Relaxed crystal structures

YGeSbO6 (P312), relaxed in HSE06:
{"group": "P312", "cell": {"a": 5.066, "c": 4.893}, "sites": [["Y", "1a", 0, 0, 0], ["Ge", "1d", "1/3", "2/3", 0.5], ["Sb", "1f", "2/3", "1/3", 0.5], ["O", "6l", 0.0111, 0.369, 0.2828]]}

YGaTeO6 (P312), relaxed in HSE06:
{"group": "P312", "cell": {"a": 5.093, "c": 4.889}, "sites": [["Y", "1a", 0, 0, 0], ["Ga", "1d", "1/3", "2/3", 0.5], ["Te", "1f", "2/3", "1/3", 0.5], ["O", "6l", -0.0097, 0.3571, 0.2818]]}

YSnSbO6 (P312), relaxed in HSE06:
{"group": "P312", "cell": {"a": 5.277, "c": 4.86}, "sites": [["Y", "1a", 0, 0, 0], ["Sn", "1d", "1/3", "2/3", 0.5], ["Sb", "1f", "2/3", "1/3", 0.5], ["O", "6l", -0.0108, 0.3507, 0.2758]]}

YSnSbO6 (Pna21), relaxed in HSE06:
{"group": "Pna2_1", "cell": {"a": 11.137, "b": 5.301, "c": 7.478}, "sites": [["Y", "4a", 0.4545, 0.0431, 0.25], ["Sn", "4a", 0.3558, 0.5502, 0.5043], ["Sb", "4a", 0.3619, 0.5511, 0.9946], ["O", "4a", 0.2907, 0.8962, 0.4343], ["O", "4a", 0.2971, 0.8783, 0.0696], ["O", "4a", 0.5248, 0.7392, 0.4563], ["O", "4a", 0.5204, 0.7389, 0.0417], ["O", "4a", 0.6142, 0.3152, 0.2539], ["O", "4a", 0.3567, 0.4219, 0.2432]]}

YSnSbO6 (P321), relaxed in HSE06:
{"group": "P321", "cell": {"a": 8.935, "c": 4.977}, "sites": [["Y", "3e", 0.3746, 0, 0], ["Sn", "3f", 0.7042, 0, 0.5], ["Sb", "1a", 0, 0, 0], ["Sb", "2d", "1/3", "2/3", 0.5004], ["O", "6g", 0.1111, 0.9013, 0.7735], ["O", "6g", 0.4064, 0.5306, 0.7176], ["O", "6g", 0.2232, 0.7719, 0.2829]]}

YSnSbO6 (P42nm), relaxed in HSE06:
{"group": "P4_2nm", "cell": {"a": 4.851, "c": 9.71}, "sites": [["Y", "2a", 0, 0, 0], ["Sn", "2a", 0, 0, 0.3317], ["Sb", "2a", 0, 0, 0.6665], ["O", "4c", 0.3211, 0.3211, 0.0048], ["O", "4c", 0.3014, 0.3014, 0.3159], ["O", "4c", 0.2904, 0.2904, 0.6768]]}

YSnSbO6 (P321), relaxed in r2SCAN:
{"group": "P321", "cell": {"a": 9.074, "c": 4.733}, "sites": [["Sb", "3e", 0.3594, 0, 0], ["Y", "3f", 0.7003, 0, 0.5], ["Sn", "1a", 0, 0, 0], ["Sn", "2d", "1/3", "2/3", 0.502], ["O", "6g", 0.1395, 0.9163, 0.7787], ["O", "6g", 0.439, 0.5519, 0.7506], ["O", "6g", 0.2452, 0.7946, 0.2552]]}

YInTeO6 (P321), relaxed in r2SCAN:
{"group": "P321", "cell": {"a": 8.954, "c": 5.077}, "sites": [["Y", "3e", 0.3798, 0, 0], ["In", "3f", 0.7124, 0, 0.5], ["Te", "1a", 0, 0, 0], ["Te", "2d", "1/3", "2/3", 0.4982], ["O", "6g", 0.116, 0.9116, 0.7865], ["O", "6g", 0.4072, 0.5394, 0.7134], ["O", "6g", 0.2333, 0.7718, 0.2823]]}

YSnSbO6 (P321), relaxed in HSE06:
{"group": "P321", "cell": {"a": 8.998, "c": 4.883}, "sites": [["Y", "3e", 0.3674, 0, 0], ["Sb", "3f", 0.6968, 0, 0.5], ["Sn", "1a", 0, 0, 0], ["Sn", "2d", "1/3", "2/3", 0.5013], ["O", "6g", 0.1072, 0.8908, 0.7585], ["O", "6g", 0.4093, 0.5231, 0.7205], ["O", "6g", 0.2133, 0.7736, 0.2822]]}

YAsO4 (I41/a), relaxed in HSE06:
{"group": "I4_1/a", "origin": 2, "cell": {"a": 4.988, "c": 11.207}, "sites": [["As", "4a", 0, 0.25, 0.125], ["Y", "4b", 0, 0.25, 0.625], ["O", "16f", 0.1461, -0.0004, 0.2035]]}
